Relaxed structures from a DFT study of an O vacancy near the interface of amorphous Al2O3 on amorphous InGaZn4O7

They can include metastable forms and reference structures, such as a clean host or a free molecule. Learned potentials proposed many of the starting structures, and made any amorphous part.

A periodic cell (Al52Ga11In11O154Zn44, charge +2), relaxed in r2SCAN:
272
Lattice="11 0 0 0 11 0 0 0 25.5228" pbc="T T T"
Zn 0.494 1.333 0.009
O 2.204 0.329 0.145
Al 3.616 1.383 0.139
O 5.646 4 0.198
Zn 3.675 4.417 0.155
O 8.565 7.764 0.176
Zn 2.258 6.899 0.339
Zn 5.09 8.636 0.374
Ga 6.688 0.513 0.483
Al 10.611 4.649 0.455
Zn 10.496 7.902 0.608
O 7.012 9.739 0.561
In 7.481 5.792 0.664
O 3.213 8.785 0.819
O 5.98 7.214 1.4
Zn 8.679 2.243 1.467
O 3.005 5.61 1.489
O 10.481 1.523 1.794
O 4.024 1.899 1.772
O 6.913 1.319 2.114
O 7.827 3.901 2.091
In 7.751 8.431 2.109
O 10.817 4.516 2.241
O 0.887 7.589 2.163
In 5.791 3.171 2.3
Zn 4.486 6.518 2.41
O 8.563 6.533 2.534
Zn 1.373 5.693 2.619
Zn 2.417 8.851 2.657
Zn 10.749 10.849 2.699
O 9.587 9.307 2.932
Ga 3.083 0.935 3.062
Zn 0.348 2.737 3.144
O 1.713 10.637 3.054
O 4.928 4.859 3.307
In 8.977 4.795 3.632
Zn 10.554 7.699 3.616
O 7.002 9.574 3.647
O 3.841 7.891 3.659
Zn 6.34 0.591 3.844
O 2.172 2.39 3.836
O 4.427 10.954 3.837
O 5.534 2.488 4.384
Zn 5.328 8.927 4.441
O 2.007 5.434 4.465
In 3.488 3.807 4.627
Ga 8.705 10.002 4.582
O 10.334 0.142 4.74
O 10.239 3.312 4.732
Zn 5.804 5.723 4.815
O 0.996 8.374 4.918
O 9.999 6.293 5.001
Zn 1.111 10.335 5.047
Zn 2.662 7.255 5.097
O 7.725 0.426 5.335
O 7.62 4.985 5.293
O 6.413 7.361 5.543
Zn 4.327 0.463 5.715
In 0.421 4.784 5.726
O 8.986 8.631 5.795
Zn 9.474 1.565 5.853
Ga 8.19 6.843 5.876
O 4.689 4.641 6.068
O 2.459 0.151 6.195
In 6.498 3.212 6.161
O 5.146 9.729 6.209
O 1.88 3.516 6.641
In 10.809 7.949 6.634
O 3.329 7.688 6.845
Zn 1.525 1.611 6.899
Zn 6.718 10.777 6.891
O 5.442 1.428 7.024
O 8.246 2.424 7.129
Zn 5.38 8.101 7.2
O 0.633 6.116 7.402
Zn 2.832 9.543 7.421
O 10.759 1.421 7.574
O 8.8 6.852 7.702
O 0.851 9.331 7.705
Zn 4.725 5.089 7.934
O 6.284 3.996 8.198
Zn 2.382 6.754 8.204
O 6.853 9.643 8.448
Zn 4.271 1.141 8.528
Zn 9.746 2.821 8.483
Ga 2.026 3.757 8.484
O 5.642 6.725 8.501
Zn 0.108 10.82 8.642
Zn 7.034 2.291 8.741
Zn 7.343 5.587 8.783
Zn 10.29 5.665 8.865
O 3.905 10.259 8.912
O 2.643 2.087 8.953
O 3.159 5.059 9.094
In 8.42 8.47 9.087
O 8.836 4.435 9.287
O 0.449 3.956 9.377
O 9.578 10.09 9.731
O 5.726 1.357 9.899
O 2.497 7.635 9.872
O 8.638 2 10.046
Zn 5.752 10.213 10.043
O 10.467 7.099 10.175
Zn 5.566 7.283 10.335
O 1.216 10.944 10.289
O 7.561 7.051 10.366
In 2.89 9.574 10.648
Ga 8.609 0.338 10.795
Ga 1.105 7.227 10.949
In 2.222 1.655 10.996
Ga 8.49 3.647 11.03
Zn 3.535 5.081 11.067
O 4.812 8.821 11.231
O 6.665 3.848 11.286
Zn 0.499 4.324 11.301
Ga 5.487 2.412 11.352
Zn 10.857 9.964 11.398
O 7.179 10.422 11.382
O 3.806 3.188 11.642
Zn 9.023 6.869 11.621
O 3.528 0.256 11.84
O 9.713 4.873 11.757
O 4.943 6.107 11.889
O 1.757 5.757 12.002
O 1.208 8.718 12.014
O 9.776 0.332 12.241
O 0.783 2.612 12.178
Zn 6.497 5.267 12.64
O 9.38 8.514 12.663
O 8.49 2.627 12.848
Zn 4.675 7.792 12.886
Zn 7.841 9.61 12.959
O 5.689 1.559 13.103
Ga 10.201 1.944 13.091
Al 4.176 0.522 13.427
O 8.09 6.103 13.438
Zn 10.996 8.451 13.635
Zn 9.778 5.238 13.683
Zn 4.247 3.305 13.801
Al 2.068 6.098 13.822
Ga 7.111 2.437 14.035
O 3.076 7.55 14.009
O 6.374 8.163 13.961
Zn 1.568 2.68 14.147
O 3.207 1.678 14.247
O 6.147 4.056 14.218
O 2.746 4.52 14.268
O 0.364 6.586 14.323
O 10.559 3.708 14.355
O 4.276 9.968 14.386
O 0.133 1.289 14.492
Al 7.689 7.203 14.73
O 1.165 9.58 14.683
O 7.215 10.482 14.679
Al 2.8 8.999 14.983
Al 5.857 9.444 15.065
Al 0.397 10.937 15.465
O 7.705 1.867 15.715
O 8.931 7.939 15.71
Al 8.175 0.194 15.93
Al 5.911 4.687 15.934
O 6.868 6.272 15.956
O 4.603 3.275 16.078
Al 10.713 3.721 16.072
Al 3.017 4.464 16.115
Al 0.369 6.63 16.149
O 9.787 10.49 16.09
O 1.478 3.311 16.217
O 4.449 5.72 16.16
O 2.021 6.109 16.278
O 10.161 5.393 16.583
O 6.142 8.798 16.724
O 4.853 0.183 16.847
O 1.421 0.457 16.759
O 2.887 9.129 16.75
Al 9.658 8.911 16.935
O 7.381 4.125 16.962
O 0.247 8.13 17.115
Al 4.755 1.958 17.204
O 9.807 2.8 17.21
Al 6.42 7.156 17.434
Al 1.608 2.053 17.462
Al 7.869 2.48 17.523
Al 8.623 5.261 17.54
Al 3.046 10.82 17.51
O 7.584 0.056 17.616
Al 3.5 6.316 17.584
Al 6.013 10.234 17.804
O 3.224 1.624 17.949
O 3.14 4.589 17.975
Al 1.649 8.633 18.207
O 6.073 2.37 18.31
O 7.779 6.567 18.398
O 5.057 6.758 18.483
O 9.252 9.396 18.591
O 2.488 7.204 18.712
O 0.973 2.905 18.829
O 2.167 10.193 18.918
O 8.683 1.885 19.069
Al 10.132 3.001 19.144
O 9.161 4.534 19.109
O 5.24 9.768 19.215
Al 8.839 0.122 19.262
Al 2.388 3.975 19.41
Al 5.621 3.209 19.817
O 0.664 8.55 19.873
Al 9.925 8.547 19.984
O 6.415 4.819 20.089
O 1.254 5.187 20.13
O 10.475 0.187 20.151
O 3.836 3.221 20.171
Al 8.194 5.615 20.152
Al 5.237 6.158 20.156
Al 2.18 6.839 20.439
O 9.305 7.004 20.384
Al 1.11 10.309 20.397
Al 4.765 8.951 20.647
O 7.692 10.817 20.595
O 3.671 5.765 20.795
O 10.601 2.988 20.946
O 1.689 0.848 21.104
O 5.779 7.515 21.147
O 3.108 8.469 21.077
O 5.738 2.111 21.17
Al 6.246 0.477 21.308
Al 0.618 4.308 21.514
Al 10.946 1.367 21.645
O 9.455 9.139 21.572
O 5.12 10.229 21.769
Al 3.99 2.683 21.914
O 8.383 5.591 22.003
Al 8.997 7.367 22.146
O 2.204 3.676 22.201
O 1.766 6.633 22.19
Al 8.539 10.513 22.219
O 9.356 1.133 22.491
O 0.853 10 22.454
Al 3.325 5.403 22.63
Al 2.158 0.369 22.765
O 3.78 1.179 22.845
Al 2.835 8.138 22.832
O 4.683 4.106 22.859
O 6.941 0.427 22.986
O 10.784 4.811 23
O 7.608 7.987 23.015
Al 5.923 7.357 23.086
O 4.159 6.955 23.209
O 10.373 7.487 23.292
O 0.938 1.612 23.401
O 7.599 3.406 23.378
Al 8.952 4.656 23.362
Al 4.866 10.601 23.506
Al 8.062 1.709 23.564
Al 10.642 9.262 23.556
O 3.141 9.88 23.61
Al 0.745 6.363 23.712
O 9.002 9.957 23.895
Al 1.649 3.331 23.977
Al 6.066 4.251 23.968
O 6.497 5.938 24.127
O 5.704 8.969 24.084
O 2.289 5.161 24.171
O 1.817 7.902 24.284
Al 7.726 8.909 24.566
O 3.073 2.806 24.885
O 5.054 0.489 25.107
O 9.04 4.787 25.144
Al 2.087 9.589 25.167
O 8.095 1.475 25.281
O 0.433 3.291 25.296
O 0.266 9.572 25.259
O 0.301 6.184 25.49

A periodic cell (Al52Ga11In11O154Zn44, charge +2), relaxed in r2SCAN:
272
Lattice="11 0 0 0 11 0 0 0 25.5228" pbc="T T T"
O 0.336 6.124 0.025
O 2.233 0.35 0.081
Zn 0.605 1.447 0.06
Al 3.67 1.38 0.104
Zn 3.74 4.459 0.126
O 8.477 7.685 0.109
O 5.739 4.082 0.161
Zn 5.079 8.574 0.422
O 0.204 9.276 0.357
Ga 6.705 0.49 0.503
Al 10.649 4.587 0.498
In 7.479 5.723 0.614
Zn 2.167 7.002 0.554
O 7.008 9.718 0.598
O 3.212 8.834 0.82
Zn 10.317 7.508 0.988
O 6.018 7.143 1.439
Zn 8.697 2.206 1.464
O 3.033 5.579 1.478
O 10.481 1.39 1.734
O 4.065 1.875 1.742
Zn 10.886 10.458 2.025
O 6.935 1.309 2.125
O 7.847 3.899 2.089
In 7.766 8.386 2.107
In 5.817 3.157 2.319
O 10.84 4.378 2.27
O 1.016 7.409 2.334
Zn 4.492 6.466 2.435
O 8.845 6.533 2.367
Zn 1.439 5.486 2.672
Zn 2.498 8.828 2.69
O 9.632 9.255 2.917
O 1.711 10.603 2.943
Ga 3.102 0.897 3.019
Zn 0.266 2.483 3.241
O 4.924 4.809 3.319
In 9.041 4.784 3.611
O 7.048 9.549 3.63
Zn 10.633 7.707 3.721
O 3.895 7.853 3.681
O 2.177 2.323 3.814
O 4.424 10.916 3.819
Zn 6.338 0.557 3.856
O 5.532 2.455 4.377
O 2.051 5.382 4.522
Zn 5.399 8.88 4.451
Ga 8.783 10.046 4.533
In 3.489 3.727 4.656
O 10.314 0.201 4.765
O 10.239 3.277 4.761
Zn 5.796 5.69 4.828
Zn 1.056 10.405 4.886
O 10.013 6.253 4.998
O 1.03 8.418 4.986
Zn 2.663 7.239 5.094
O 7.633 4.978 5.232
O 7.71 0.402 5.33
O 6.417 7.333 5.541
Zn 4.292 0.395 5.715
In 0.424 4.759 5.74
O 9.025 8.61 5.715
Zn 9.46 1.543 5.897
Ga 8.202 6.838 5.862
O 4.694 4.601 6.067
O 2.407 0.105 6.152
In 6.498 3.183 6.152
O 5.179 9.707 6.194
O 1.869 3.463 6.632
In 10.806 7.992 6.672
O 3.312 7.7 6.843
Zn 1.495 1.553 6.915
Zn 6.725 10.76 6.894
O 5.412 1.407 6.996
O 8.233 2.414 7.143
Zn 5.35 8.096 7.208
O 0.613 6.124 7.396
Zn 2.747 9.536 7.415
O 10.743 1.411 7.629
O 8.769 6.87 7.691
Zn 4.707 5.061 7.929
O 0.811 9.295 7.852
O 6.279 3.994 8.182
Zn 2.371 6.755 8.194
Zn 4.247 1.135 8.506
Zn 9.728 2.82 8.514
Ga 1.994 3.74 8.47
O 5.587 6.715 8.503
O 6.856 9.643 8.47
Zn 7.024 2.291 8.743
Zn 0.057 10.826 8.71
Zn 7.298 5.602 8.796
Zn 10.23 5.682 8.816
O 2.617 2.079 8.949
O 3.865 10.255 8.881
O 3.121 5.059 9.058
In 8.427 8.469 9.136
O 0.402 3.963 9.337
O 8.802 4.448 9.29
O 9.531 10.12 9.804
O 5.699 1.373 9.872
O 2.445 7.667 9.855
Zn 5.724 10.226 10.037
O 8.598 2.014 10.075
O 10.332 7.151 10.112
Zn 5.5 7.309 10.327
O 1.181 10.973 10.348
O 7.489 7.05 10.37
In 2.854 9.601 10.633
Ga 0.983 7.303 10.848
Ga 8.546 0.356 10.854
In 2.197 1.699 11
Ga 8.439 3.683 11.028
Zn 3.49 5.137 11.021
O 4.769 8.849 11.227
Ga 5.45 2.444 11.311
O 6.612 3.896 11.255
Zn 0.398 4.348 11.252
O 7.097 10.463 11.427
Zn 10.821 10.047 11.489
O 3.778 3.242 11.595
Zn 8.936 6.906 11.65
O 3.544 0.306 11.769
O 9.642 4.936 11.778
O 1.649 5.794 11.853
O 4.866 6.163 11.897
O 1.076 8.698 12.021
O 0.744 2.668 12.164
O 9.714 0.391 12.294
Zn 6.435 5.322 12.597
O 9.201 8.551 12.7
O 8.457 2.709 12.839
Zn 4.672 7.871 12.931
Zn 7.623 9.619 13.039
O 5.677 1.608 13.062
Ga 10.166 2.014 13.101
Al 4.167 0.548 13.372
O 7.985 6.162 13.467
Al 1.976 6.152 13.599
Zn 4.229 3.366 13.722
Zn 9.618 5.199 13.731
Zn 10.809 8.402 13.67
O 2.977 7.558 13.913
Ga 7.072 2.483 14.012
Zn 1.571 2.679 14.121
O 2.726 4.646 14.134
O 3.216 1.746 14.15
O 6.125 4.112 14.186
O 6.217 8.253 14.163
O 4.14 9.981 14.279
O 10.501 3.712 14.37
O 0.368 6.562 14.355
O 0.135 1.325 14.461
O 1.021 9.585 14.609
O 7.053 10.544 14.737
Al 7.602 7.282 14.765
Al 2.667 9.009 14.843
Al 5.635 9.607 15.321
Al 0.322 10.957 15.425
O 7.771 1.948 15.671
O 8.955 7.928 15.658
Al 8.124 0.245 15.877
Al 3.004 4.604 15.925
Al 5.901 4.77 15.884
O 4.577 3.436 16.025
O 6.904 6.274 16.02
O 1.623 3.385 16.147
Al 10.831 3.69 16.064
O 4.422 5.836 16.133
O 9.71 10.51 16.058
Al 0.371 6.58 16.178
O 1.994 6.027 16.5
O 10.159 5.3 16.578
O 2.8 9.08 16.604
O 1.396 0.434 16.681
O 4.851 10.772 16.664
O 6.341 8.785 16.914
Al 9.647 8.911 16.892
O 7.369 4.082 16.977
O 0.229 8.108 17.091
Al 3.098 10.892 17.224
O 10.539 2.517 17.294
Al 1.415 2.084 17.435
Al 7.45 2.365 17.509
Al 6.55 7.142 17.523
O 7.479 0.273 17.579
Al 4.309 2.883 17.646
Al 8.671 5.14 17.587
Al 3.541 6.305 17.622
O 3.176 1.633 17.709
Al 6.017 10.261 17.865
O 3.414 4.462 18.087
Al 1.722 8.687 18.099
O 5.864 2.496 18.375
O 7.88 6.471 18.471
O 5.135 6.724 18.507
O 9.114 9.433 18.514
O 2.557 7.27 18.744
O 2.421 10.279 18.766
O 8.546 2.059 18.881
O 1.248 2.859 19.036
Al 8.808 0.262 19.064
O 9.36 4.474 19.109
Al 10.272 2.767 19.15
O 10.552 0.628 19.418
O 5.512 10.063 19.476
Al 2.514 4.001 19.586
O 0.609 8.94 19.594
Al 1.033 10.681 19.796
Al 9.925 8.662 19.895
Al 5.803 3.172 20.011
O 1.322 5.259 20.121
Al 8.428 5.614 20.149
O 3.974 3.121 20.203
O 6.552 4.781 20.187
Al 5.358 6.098 20.161
O 9.489 7.071 20.37
Al 2.331 6.817 20.466
Al 4.803 8.935 20.649
O 7.909 10.908 20.57
O 3.758 5.671 20.748
O 10.643 2.995 21.013
O 5.836 7.498 21.098
O 3.177 8.394 21.094
Al 6.299 0.264 21.155
O 5.828 1.951 21.24
O 1.3 0.418 21.341
Al 0.644 4.377 21.493
O 9.659 9.253 21.528
Al 0.005 1.536 21.945
Al 4.093 2.58 21.944
O 5.21 10.09 21.858
O 8.568 5.649 21.98
O 2.276 3.73 22.121
Al 9.168 7.463 22.135
O 1.839 6.63 22.205
Al 8.636 10.477 22.27
O 9.428 1.105 22.568
Al 3.396 5.341 22.612
O 3.713 1.087 22.778
O 4.766 4.039 22.822
Al 2.119 0.277 22.948
O 7.025 0.316 22.938
Al 2.948 8.061 22.895
O 7.69 8.088 22.886
O 10.869 4.831 23.029
Al 6.034 7.334 23.011
O 4.272 6.871 23.174
O 7.668 3.401 23.305
O 1.04 1.792 23.396
Al 9.014 4.681 23.362
O 10.43 7.531 23.407
Al 8.035 1.679 23.532
Al 4.943 10.503 23.531
O 3.276 9.761 23.609
O 0.889 10.185 23.651
Al 0.821 6.371 23.773
Al 6.149 4.243 23.915
Al 1.756 3.403 23.968
O 6.657 5.912 23.991
O 9.004 9.938 24.021
O 5.787 8.855 24.14
Al 10.579 9.181 24.146
O 2.372 5.153 24.154
O 1.866 7.848 24.347
Al 7.668 8.881 24.559
O 3.208 2.819 24.82
O 5.098 0.476 25.062
O 9.095 4.712 25.149
Al 2.013 9.587 25.102
O 8.043 1.504 25.258
O 0.595 3.334 25.338

A periodic cell (Al52Ga11In11O154Zn44, charge +2), relaxed in r2SCAN:
272
Lattice="11 0 0 0 11 0 0 0 25.5228" pbc="T T T"
Zn 0.417 1.32 0.022
O 2.147 0.325 0.196
Al 3.556 1.377 0.169
O 5.618 3.998 0.25
O 8.551 7.795 0.205
Zn 3.649 4.378 0.257
Zn 2.25 6.825 0.264
Zn 5.032 8.652 0.367
Ga 6.629 0.511 0.477
Al 10.521 4.68 0.479
O 6.956 9.737 0.553
In 7.416 5.801 0.682
Zn 10.464 7.939 0.698
O 3.153 8.755 0.812
O 5.918 7.237 1.384
Zn 8.647 2.208 1.48
O 2.963 5.621 1.53
O 10.448 1.511 1.815
O 3.995 1.9 1.793
O 6.876 1.294 2.115
O 7.819 3.854 2.122
In 7.703 8.431 2.113
O 0.834 7.611 2.209
In 5.781 3.157 2.328
O 10.767 4.543 2.263
Zn 4.458 6.524 2.422
O 8.416 6.5 2.54
Zn 1.324 5.723 2.628
Zn 2.399 8.831 2.659
Zn 10.745 10.834 2.701
O 9.562 9.299 2.921
Ga 3.06 0.929 3.081
Zn 0.327 2.75 3.135
O 1.701 10.621 3.067
O 4.923 4.863 3.31
In 8.954 4.794 3.637
Zn 10.552 7.742 3.693
O 3.822 7.893 3.675
O 6.979 9.569 3.657
Zn 6.324 0.57 3.839
O 4.413 10.94 3.833
O 2.146 2.386 3.855
O 5.492 2.474 4.398
O 1.992 5.443 4.464
Zn 5.299 8.937 4.454
In 3.471 3.822 4.628
Ga 8.693 10.006 4.568
O 10.335 0.133 4.733
O 10.244 3.314 4.742
Zn 5.802 5.748 4.808
O 9.977 6.286 4.984
O 0.995 8.37 4.97
Zn 2.657 7.248 5.119
Zn 1.114 10.325 5.058
O 7.717 0.425 5.32
O 7.608 4.997 5.301
O 6.421 7.378 5.552
Zn 4.349 0.5 5.701
In 0.412 4.801 5.727
Zn 9.476 1.57 5.811
O 9.009 8.634 5.761
Ga 8.2 6.858 5.869
In 6.497 3.233 6.138
O 4.689 4.657 6.057
O 2.482 0.16 6.172
O 5.132 9.745 6.222
O 1.904 3.526 6.618
In 10.802 7.98 6.694
Zn 1.506 1.635 6.763
O 3.362 7.682 6.849
Zn 6.725 10.775 6.885
O 5.468 1.436 7.026
O 8.265 2.448 7.065
Zn 5.407 8.113 7.209
O 0.654 6.136 7.389
Zn 2.879 9.55 7.4
O 10.793 1.417 7.537
O 8.842 6.903 7.691
O 0.902 9.351 7.715
Zn 4.756 5.103 7.919
O 6.309 3.999 8.182
Zn 2.401 6.759 8.203
Zn 9.778 2.833 8.4
O 6.873 9.645 8.443
Zn 4.284 1.115 8.516
Ga 2.066 3.723 8.466
O 5.683 6.728 8.502
Zn 7.053 2.267 8.669
Zn 7.374 5.602 8.748
Zn 0.177 10.851 8.65
Zn 10.355 5.694 8.886
O 3.929 10.243 8.918
O 2.689 2.08 8.985
O 3.182 5.052 9.06
In 8.449 8.497 9.109
O 8.89 4.463 9.193
O 0.488 3.961 9.342
O 9.637 10.108 9.713
O 5.769 1.333 9.86
O 8.669 2.003 9.921
O 2.555 7.611 9.886
O 10.528 7.178 10.139
Zn 5.802 10.215 10.07
Zn 5.627 7.292 10.335
O 1.231 10.928 10.331
O 7.617 7.045 10.364
Ga 8.641 0.373 10.717
In 2.929 9.563 10.655
Ga 8.566 3.701 10.911
In 2.262 1.634 11.013
Zn 3.582 5.108 11.005
Ga 1.15 7.231 10.958
O 6.71 3.887 11.194
O 4.858 8.818 11.237
Ga 5.533 2.451 11.258
Zn 0.59 4.294 11.268
Zn 10.869 9.943 11.43
O 7.287 10.361 11.355
O 3.86 3.212 11.613
O 9.831 4.956 11.641
Zn 9.09 6.919 11.618
O 3.566 0.235 11.854
O 4.987 6.091 11.873
O 1.83 5.759 12.011
O 1.286 8.711 12.043
O 0.848 2.616 12.178
O 9.71 0.314 12.271
O 8.609 2.738 12.56
Zn 6.564 5.264 12.588
O 9.53 8.529 12.69
Zn 4.754 7.769 12.873
O 5.8 1.526 12.953
Zn 8.175 9.866 12.998
Ga 10.206 1.954 13.129
Al 4.306 0.519 13.399
O 8.196 6.028 13.366
Zn 9.898 5.163 13.578
Zn 4.276 3.354 13.679
Zn 0.143 8.392 13.679
Ga 7.238 2.45 13.76
Al 2.175 6.1 13.806
O 6.435 7.962 13.979
O 3.197 7.533 14.071
O 3.368 1.708 14.224
Zn 1.663 2.586 14.162
O 6.156 3.982 14.169
O 0.333 1.141 14.306
O 10.575 3.594 14.303
O 2.897 4.585 14.351
O 0.474 6.513 14.364
O 4.428 9.964 14.39
Al 7.796 7.066 14.7
O 7.319 10.415 14.733
O 1.308 9.483 14.808
O 8.347 1.893 15.042
Al 2.972 8.993 15.042
Al 6.018 9.319 14.97
Al 0.43 10.871 15.404
O 8.981 7.856 15.684
Al 8.323 0.372 15.823
Al 5.989 4.486 15.924
Al 10.668 3.634 16.024
O 7.19 5.967 15.955
O 9.821 10.418 15.95
O 1.479 3.35 16.184
O 4.579 3.296 16.19
Al 2.994 4.394 16.196
Al 0.404 6.547 16.19
O 4.793 5.822 16.44
O 2.124 6.119 16.366
O 10.126 5.29 16.512
O 5.941 8.581 16.605
O 1.278 0.475 16.77
O 3.165 9.157 16.849
O 7.402 3.775 16.941
Al 9.63 8.912 16.87
O 4.561 0.232 17.02
O 0.216 8.077 17.148
O 10.312 2.498 17.285
Al 6.138 6.85 17.288
Al 4.525 1.984 17.37
Al 8.453 5.228 17.36
O 7.784 0.605 17.479
Al 1.176 2.123 17.495
Al 2.766 0.019 17.612
Al 4.859 9.568 17.572
Al 3.434 6.322 17.715
Al 7.517 2.309 17.928
O 2.917 1.787 17.992
O 3.157 4.594 18.047
O 7.506 6.38 18.351
Al 1.417 8.588 18.422
O 5.818 2.384 18.524
O 9.123 9.503 18.474
O 4.905 6.909 18.63
O 2.346 7.195 18.811
O 1.972 10.192 18.945
O 0.932 2.97 19.006
O 9.15 4.596 18.965
Al 8.745 0.256 19.194
Al 10.114 3.094 19.206
O 4.995 9.67 19.223
O 8.619 2.084 19.271
Al 2.341 3.936 19.445
O 0.418 8.628 19.924
Al 9.673 8.637 19.913
Al 5.466 3.277 20.009
Al 8.116 5.607 20.041
O 10.348 0.275 20.138
O 6.324 4.839 20.158
O 1.258 5.191 20.202
Al 5.205 6.225 20.241
O 3.712 3.219 20.308
O 9.066 7.087 20.276
Al 2.192 6.763 20.544
Al 0.909 10.351 20.462
O 7.591 10.929 20.538
Al 4.65 8.952 20.716
O 3.672 5.765 20.916
O 10.508 3.085 21.037
O 1.56 0.879 21.146
O 2.996 8.437 21.139
Al 6.157 0.524 21.317
O 5.631 2.16 21.328
O 5.698 7.566 21.259
O 9.244 9.172 21.512
Al 0.589 4.35 21.592
Al 10.843 1.449 21.676
O 5.006 10.291 21.764
O 8.383 5.587 21.937
Al 3.865 2.697 22.047
Al 8.882 7.393 22.091
Al 8.451 10.578 22.193
O 2.135 3.691 22.323
O 1.709 6.591 22.268
O 9.275 1.178 22.503
O 0.715 10.025 22.454
Al 2.029 0.377 22.803
Al 3.27 5.41 22.751
O 3.649 1.174 22.923
Al 2.748 8.136 22.895
O 6.887 0.435 22.977
O 4.6 4.108 22.965
O 10.729 4.846 23.068
O 7.549 7.944 23.089
Al 5.846 7.379 23.151
O 10.285 7.528 23.229
O 4.073 6.977 23.32
O 7.531 3.434 23.39
Al 8.881 4.69 23.352
O 0.842 1.626 23.468
Al 4.755 10.612 23.516
Al 7.981 1.736 23.571
Al 10.566 9.277 23.605
O 3.027 9.88 23.629
Al 0.612 6.402 23.742
O 8.938 9.984 23.871
Al 6.013 4.252 24.02
Al 1.568 3.36 24.072
O 5.61 9.007 24.071
O 6.426 5.938 24.157
O 2.237 5.187 24.286
O 1.681 7.933 24.307
Al 7.708 8.919 24.581
O 2.996 2.812 24.953
O 4.99 0.497 25.113
O 8.962 4.814 25.145
Al 2.009 9.594 25.214
O 8.028 1.486 25.283
O 0.185 9.619 25.298
O 0.346 3.304 25.362
O 0.209 6.219 25.52
